Relaxed structures from a DFT study of the reaction O-SiMe3* + SiH(NMe2)3 → O-SiH(NMe2)2* + SiMe3(NMe2) (inhibitor's displacement; following O-H* + SiMe3(NMe2) → O-SiMe3* + HNMe2; the grafted Si is bonded to one O of the surface) on α-cristobalite SiO2(101) with 4.9 single silanols per nm²

They can include metastable forms and reference structures, such as a clean host or a free molecule. Learned potentials proposed many of the starting structures, and made any amorphous part.

A slab (C4H28N2O64Si33), relaxed in r2SCAN+rVV10 with the first 40 atoms held:
131
Lattice="12.8567 0 0 -2.0524 12.6918 0 0 0 27.5" pbc="T T F"
H 7.08 2.814 6
H 3.353 5.987 6
H -0.375 9.16 6
H 8.755 12.333 6
H 1.73 0.184 6.474
H 10.859 3.357 6.474
H 7.132 6.53 6.474
H 3.405 9.703 6.474
O 5.86 1.102 7.332
O 2.133 4.275 7.332
O 11.262 7.448 7.332
O 7.535 10.621 7.332
Si 6.589 2.542 7.355
Si 2.862 5.715 7.355
Si -0.866 8.888 7.355
Si 8.264 12.061 7.355
Si 2.254 0.294 7.843
O 9.266 0.518 7.774
Si 11.383 3.467 7.843
O 5.539 3.691 7.774
Si 7.656 6.64 7.843
O 1.812 6.864 7.774
Si 3.929 9.813 7.843
O 10.942 10.037 7.774
O 0 2.816 7.898
O 9.129 5.989 7.898
O 5.402 9.162 7.898
O 1.675 12.335 7.898
Si 5.232 0.017 8.345
O 2.383 1.84 8.29
Si 1.505 3.19 8.345
O 11.512 5.013 8.29
Si 10.634 6.363 8.345
O 7.785 8.186 8.29
Si 6.907 9.536 8.345
O 4.058 11.358 8.29
O 7.806 2.577 8.414
O 4.078 5.75 8.414
O 0.351 8.923 8.414
O 9.48 12.096 8.414
Si 10.773 11.238 8.845
Si 9.11 1.721 8.851
O 10.408 2.679 8.863
Si 5.377 4.891 8.857
O 6.68 5.846 8.864
Si 1.649 8.065 8.854
O 2.953 9.019 8.865
O -0.773 12.185 8.868
O 5.254 0.625 9.844
O 1.531 3.841 9.816
O 10.677 7.01 9.82
O 6.931 10.166 9.829
O 10.503 10.662 10.328
O 8.954 1.153 10.354
O 5.188 4.325 10.361
O 1.448 7.502 10.357
O 0.161 2.112 11.234
O 9.225 5.323 11.203
Si 4.626 0.367 11.31
Si 0.897 3.555 11.265
Si 10.007 6.739 11.255
O 5.505 8.489 11.259
Si 6.286 9.91 11.281
O 1.781 11.645 11.284
O -0.158 4.726 11.625
O 8.979 7.931 11.602
O 5.274 11.115 11.635
O 3.609 1.568 11.673
Si 11.05 10.822 11.837
Si 9.445 1.37 11.884
Si 5.677 4.512 11.897
Si 1.93 7.673 11.894
O -0.339 10.158 11.922
O 10.917 0.762 12.14
O 7.16 3.915 12.112
O 3.41 7.073 12.099
O 9.555 2.935 12.267
O 5.781 6.074 12.3
O 2.024 9.225 12.337
Si 1.159 10.589 12.34
O -1.644 12.371 12.26
O 5.79 0.363 12.433
Si 12.477 1.086 12.376
O 2.076 3.606 12.364
Si 8.703 4.301 12.354
O 11.165 6.743 12.387
Si 4.948 7.455 12.383
O 7.457 9.921 12.396
O 8.386 0.603 12.823
Si 3.368 2.721 12.788
Si -0.381 5.868 12.751
O 0.897 6.854 12.836
Si 8.765 9.047 12.756
O 10.046 10.035 12.835
Si 5.103 12.25 12.784
O 4.657 3.7 12.856
O -0.118 1.764 13.837
O 8.915 5.018 13.807
O 1.169 11.266 13.797
O 5.095 8.146 13.851
H 0.812 1.795 14.113
O 2.937 2.094 14.212
H 9.814 4.964 14.161
O -0.737 5.169 14.181
H 8.702 7.384 14.246
H 5.99 8.205 14.207
O 8.456 8.314 14.176
H -0.369 4.293 14.342
H 4.683 10.687 14.325
O 5.027 11.583 14.256
H -0.59 9.448 14.398
H 3.322 1.293 14.647
Si 1.476 11.198 15.399
C -0.588 9.303 15.476
H 2.833 10.628 15.575
H -0.232 8.284 15.684
H 11.229 9.374 15.817
H 5.699 0.196 15.932
N 3.595 0.11 16.053
N 0.232 10.304 16.136
H 4.914 1.729 16.347
H 1.537 0.22 16.482
C 4.884 0.645 16.5
H 2.425 1.741 16.685
C 2.476 0.658 16.82
H 5.052 0.451 17.567
C 0.254 10.145 17.579
H 2.585 0.457 17.893
H 0.573 9.135 17.868
H -0.738 10.321 18.01
H 0.948 10.854 18.036

A slab (C4H28N2O64Si33), relaxed in r2SCAN+rVV10 with the first 40 atoms held:
131
Lattice="12.8567 0 0 -2.0524 12.6918 0 0 0 27.5" pbc="T T F"
H 7.08 2.814 6
H 3.353 5.987 6
H -0.375 9.16 6
H 8.755 12.333 6
H 1.73 0.184 6.474
H 10.859 3.357 6.474
H 7.132 6.53 6.474
H 3.405 9.703 6.474
O 5.86 1.102 7.332
O 2.133 4.275 7.332
O 11.262 7.448 7.332
O 7.535 10.621 7.332
Si 6.589 2.542 7.355
Si 2.862 5.715 7.355
Si -0.866 8.888 7.355
Si 8.264 12.061 7.355
Si 2.254 0.294 7.843
O 9.266 0.518 7.774
Si 11.383 3.467 7.843
O 5.539 3.691 7.774
Si 7.656 6.64 7.843
O 1.812 6.864 7.774
Si 3.929 9.813 7.843
O 10.942 10.037 7.774
O 0 2.816 7.898
O 9.129 5.989 7.898
O 5.402 9.162 7.898
O 1.675 12.335 7.898
Si 5.232 0.017 8.345
O 2.383 1.84 8.29
Si 1.505 3.19 8.345
O 11.512 5.013 8.29
Si 10.634 6.363 8.345
O 7.785 8.186 8.29
Si 6.907 9.536 8.345
O 4.058 11.358 8.29
O 7.806 2.577 8.414
O 4.078 5.75 8.414
O 0.351 8.923 8.414
O 9.48 12.096 8.414
Si 9.109 1.721 8.853
O 10.408 2.679 8.863
Si 5.376 4.891 8.859
O 6.68 5.846 8.864
Si 1.65 8.065 8.851
O 2.953 9.019 8.865
Si 10.776 11.238 8.852
O -0.774 12.189 8.865
O 5.236 0.634 9.843
O 1.522 3.859 9.804
O 10.667 7.008 9.822
O 6.938 10.169 9.825
O 1.45 7.488 10.349
O 10.546 10.67 10.346
O 8.948 1.154 10.356
O 5.185 4.33 10.365
O 0.144 2.143 11.229
Si 0.876 3.589 11.249
O 9.197 5.345 11.218
O 5.477 8.506 11.243
Si 4.608 0.397 11.313
Si 9.989 6.757 11.257
Si 6.266 9.923 11.264
O 1.747 11.683 11.296
O -0.18 4.763 11.595
O 8.973 7.963 11.592
O 5.254 11.137 11.584
O 3.603 1.606 11.684
Si 9.427 1.376 11.889
Si 5.66 4.53 11.904
Si 1.921 7.686 11.884
Si 11.046 10.852 11.874
O -0.346 10.199 12.048
O 7.139 3.929 12.135
O 3.396 7.084 12.122
O 10.905 0.787 12.153
O 9.526 2.944 12.266
O 2.062 3.664 12.335
O 5.772 6.096 12.291
O 2.026 9.246 12.286
O -1.659 12.41 12.274
O 5.784 0.384 12.425
Si 12.463 1.126 12.382
Si 8.683 4.315 12.366
O 11.143 6.761 12.393
Si 4.937 7.474 12.377
O 7.423 9.937 12.393
Si 1.178 10.619 12.373
Si -0.397 5.888 12.741
O 8.373 0.592 12.824
Si 3.335 2.767 12.788
O 0.875 6.885 12.829
Si 8.74 9.073 12.751
O 10.008 10.073 12.842
Si 5.085 12.245 12.758
O 4.632 3.737 12.87
O -0.129 1.827 13.83
O 8.906 5.022 13.822
O 5.108 8.177 13.841
O 1.345 11.269 13.834
H 0.808 1.882 14.092
O 2.846 2.167 14.202
H 9.809 4.976 14.165
O -0.733 5.164 14.162
H 6.013 8.233 14.176
O 8.405 8.331 14.161
H 4.711 10.592 14.214
O 4.99 11.514 14.202
H -0.395 4.27 14.288
H 8.695 7.416 14.256
H 3.199 1.377 14.702
H 1.297 8.725 14.786
Si 0.991 11.412 15.421
H 3.503 12.69 15.434
H -0.489 11.422 15.53
H 2.818 8.415 15.624
C 1.797 8.793 15.752
H 5.132 1.659 15.894
N 3.54 0.283 15.989
C 4.964 0.601 16.121
N 1.796 10.162 16.243
H 1.269 8.126 16.444
H 1.674 0.714 16.867
H 2.841 2.045 16.897
C 2.727 0.962 16.999
H 5.326 0.416 17.139
C 2.288 10.278 17.6
H 3.343 9.984 17.661
H 3.027 0.683 18.018
H 2.206 11.305 17.955
H 1.722 9.638 18.288

A slab (C4H28N2O64Si33), relaxed in r2SCAN+rVV10 with the first 40 atoms held:
131
Lattice="12.8567 0 0 -2.0524 12.6918 0 0 0 27.5" pbc="T T F"
H 7.08 2.814 6
H 3.353 5.987 6
H -0.375 9.16 6
H 8.755 12.333 6
H 1.73 0.184 6.474
H 10.859 3.357 6.474
H 7.132 6.53 6.474
H 3.405 9.703 6.474
O 5.86 1.102 7.332
O 2.133 4.275 7.332
O 11.262 7.448 7.332
O 7.535 10.621 7.332
Si 6.589 2.542 7.355
Si 2.862 5.715 7.355
Si -0.866 8.888 7.355
Si 8.264 12.061 7.355
Si 2.254 0.294 7.843
O 9.266 0.518 7.774
Si 11.383 3.467 7.843
O 5.539 3.691 7.774
Si 7.656 6.64 7.843
O 1.812 6.864 7.774
Si 3.929 9.813 7.843
O 10.942 10.037 7.774
O 0 2.816 7.898
O 9.129 5.989 7.898
O 5.402 9.162 7.898
O 1.675 12.335 7.898
Si 5.232 0.017 8.345
O 2.383 1.84 8.29
Si 1.505 3.19 8.345
O 11.512 5.013 8.29
Si 10.634 6.363 8.345
O 7.785 8.186 8.29
Si 6.907 9.536 8.345
O 4.058 11.358 8.29
O 7.806 2.577 8.414
O 4.078 5.75 8.414
O 0.351 8.923 8.414
O 9.48 12.096 8.414
Si 10.774 11.238 8.847
Si 9.109 1.72 8.853
O 10.408 2.679 8.863
Si 5.376 4.891 8.859
O 6.68 5.845 8.864
Si 1.65 8.065 8.854
O 2.954 9.019 8.865
O -0.774 12.186 8.867
O 5.238 0.644 9.84
O 1.523 3.853 9.808
O 10.67 7.004 9.823
O 6.95 10.163 9.826
O 10.519 10.662 10.333
O 8.95 1.151 10.357
O 5.182 4.331 10.366
O 1.452 7.499 10.357
O 0.147 2.128 11.228
O 9.213 5.321 11.214
O 5.497 8.479 11.231
O 1.775 11.647 11.242
Si 4.613 0.376 11.308
Si 0.885 3.572 11.254
Si 9.997 6.738 11.258
Si 6.279 9.9 11.262
O -0.171 4.744 11.61
O 8.972 7.936 11.598
O 5.262 11.107 11.585
O 3.592 1.56 11.714
Si 9.427 1.359 11.892
Si 5.657 4.513 11.907
Si 1.922 7.685 11.895
Si 11.04 10.835 11.852
O -0.348 10.18 11.982
O 7.142 3.921 12.126
O 3.401 7.091 12.127
O 10.907 0.772 12.154
O 9.521 2.924 12.283
O 2.071 3.634 12.339
O 5.764 6.076 12.315
O 2.021 9.242 12.318
Si 1.169 10.612 12.326
O -1.658 12.39 12.26
O 5.789 0.357 12.419
Si 12.467 1.108 12.377
Si 8.686 4.3 12.365
O 11.151 6.746 12.393
Si 4.946 7.464 12.376
O 7.431 9.914 12.398
Si -0.389 5.876 12.747
O 8.375 0.562 12.82
Si 3.337 2.733 12.812
O 0.883 6.87 12.834
Si 8.75 9.05 12.753
O 10.02 10.05 12.836
Si 5.084 12.216 12.756
O 4.639 3.702 12.866
O -0.119 1.798 13.83
O 8.906 5.019 13.817
O 5.137 8.193 13.828
O 1.279 11.339 13.761
H 0.819 1.877 14.081
O 2.855 2.166 14.237
H 9.807 4.967 14.163
O -0.732 5.164 14.174
H 8.707 7.391 14.25
H 6.037 8.175 14.184
O 8.43 8.311 14.169
H 4.93 10.506 14.173
O 4.951 11.47 14.19
H -0.383 4.276 14.313
H 3.124 1.34 14.758
H -0.943 11.671 15.097
Si 0.505 11.396 15.199
H 2.656 9.619 15.26
H 3.176 12.353 15.383
H 1.737 8.128 15.486
N 3.245 0.14 15.923
C 1.926 9.125 15.902
N 0.696 9.896 15.969
C 4.684 0.12 16.206
H 5.05 1.143 16.33
H -0.57 8.267 16.373
H -1.262 9.858 16.722
H 1.422 0.725 16.803
C -0.344 9.269 16.759
H 2.374 8.997 16.896
C 2.489 0.724 17.033
H 2.855 12.258 17.127
H 2.804 1.76 17.186
H -0.047 9.163 17.81
H 2.646 0.178 17.971

A slab (C4H28N2O64Si33), relaxed in r2SCAN+rVV10 with the first 40 atoms held:
131
Lattice="12.8567 0 0 -2.0524 12.6918 0 0 0 27.5" pbc="T T F"
H 7.08 2.814 6
H 3.353 5.987 6
H -0.375 9.16 6
H 8.755 12.333 6
H 1.73 0.184 6.474
H 10.859 3.357 6.474
H 7.132 6.53 6.474
H 3.405 9.703 6.474
O 5.86 1.102 7.332
O 2.133 4.275 7.332
O 11.262 7.448 7.332
O 7.535 10.621 7.332
Si 6.589 2.542 7.355
Si 2.862 5.715 7.355
Si -0.866 8.888 7.355
Si 8.264 12.061 7.355
Si 2.254 0.294 7.843
O 9.266 0.518 7.774
Si 11.383 3.467 7.843
O 5.539 3.691 7.774
Si 7.656 6.64 7.843
O 1.812 6.864 7.774
Si 3.929 9.813 7.843
O 10.942 10.037 7.774
O 0 2.816 7.898
O 9.129 5.989 7.898
O 5.402 9.162 7.898
O 1.675 12.335 7.898
Si 5.232 0.017 8.345
O 2.383 1.84 8.29
Si 1.505 3.19 8.345
O 11.512 5.013 8.29
Si 10.634 6.363 8.345
O 7.785 8.186 8.29
Si 6.907 9.536 8.345
O 4.058 11.358 8.29
O 7.806 2.577 8.414
O 4.078 5.75 8.414
O 0.351 8.923 8.414
O 9.48 12.096 8.414
Si 10.777 11.238 8.847
Si 9.108 1.72 8.853
O 10.409 2.676 8.863
Si 5.378 4.895 8.855
O 6.681 5.847 8.864
Si 1.645 8.065 8.85
O 2.954 9.014 8.866
O -0.773 12.189 8.865
O 5.251 0.618 9.849
O 1.545 3.834 9.82
O 10.67 7.009 9.82
O 6.949 10.144 9.837
O 1.403 7.494 10.342
O 10.542 10.663 10.334
O 8.93 1.159 10.356
O 5.189 4.349 10.366
O 0.141 2.104 11.205
O 9.228 5.316 11.206
Si 4.641 0.357 11.322
Si 0.888 3.538 11.256
Si 10.008 6.736 11.259
O 5.468 8.51 11.271
Si 6.304 9.902 11.292
O 1.809 11.63 11.312
O -0.165 4.71 11.607
O 8.984 7.925 11.617
O 5.307 11.127 11.616
O 3.624 1.563 11.686
Si 9.43 1.363 11.885
Si 5.675 4.534 11.901
Si 1.911 7.647 11.868
Si 11.071 10.833 11.851
O 3.387 7.008 12.002
O -0.322 10.171 11.987
O 10.905 0.748 12.104
O 7.153 3.933 12.117
O 9.541 2.927 12.277
O 5.762 6.09 12.345
O 2.035 9.192 12.323
O -1.632 12.39 12.259
O 5.812 0.372 12.438
Si 12.458 1.085 12.353
O 2.05 3.567 12.378
Si 8.701 4.301 12.359
O 11.172 6.725 12.381
Si 4.897 7.455 12.352
O 7.457 9.879 12.421
Si 1.195 10.575 12.379
Si -0.383 5.841 12.745
O 8.39 0.59 12.841
Si 3.372 2.73 12.779
O 0.9 6.823 12.83
Si 8.794 9.04 12.784
O 10.04 10.071 12.829
Si 5.11 12.23 12.788
O 4.646 3.725 12.85
O -0.176 1.793 13.807
O 8.896 5.022 13.812
O 5.009 8.223 13.79
O 1.291 11.247 13.839
H 0.71 1.705 14.184
O 2.995 2.114 14.237
H 9.797 5.013 14.164
O -0.725 5.123 14.167
H 8.584 7.362 14.229
O 8.655 8.323 14.228
H 4.961 10.542 14.23
O 4.975 11.506 14.226
H -0.424 4.213 14.278
H 5.041 7.693 14.589
H 3.615 1.513 14.662
H -1.072 7.982 14.766
H 4.872 0.016 15.077
H -0.82 11.611 15.169
H 1.426 7.663 15.291
H 11.028 9.464 15.348
Si 0.527 10.995 15.286
C -1.055 8.73 15.568
N 0.242 9.37 15.679
C 1.316 8.463 16.034
H 2.261 9.008 16.099
C 2.598 12.685 16.144
N 1.582 11.696 16.428
H 4.359 0.995 16.501
H -1.317 8.222 16.504
H 3.541 12.434 16.643
H 1.125 7.992 17.007
C 1.316 11.551 17.846
H 0.549 10.792 18.012
H 0.97 12.492 18.295
H 2.222 11.241 18.381
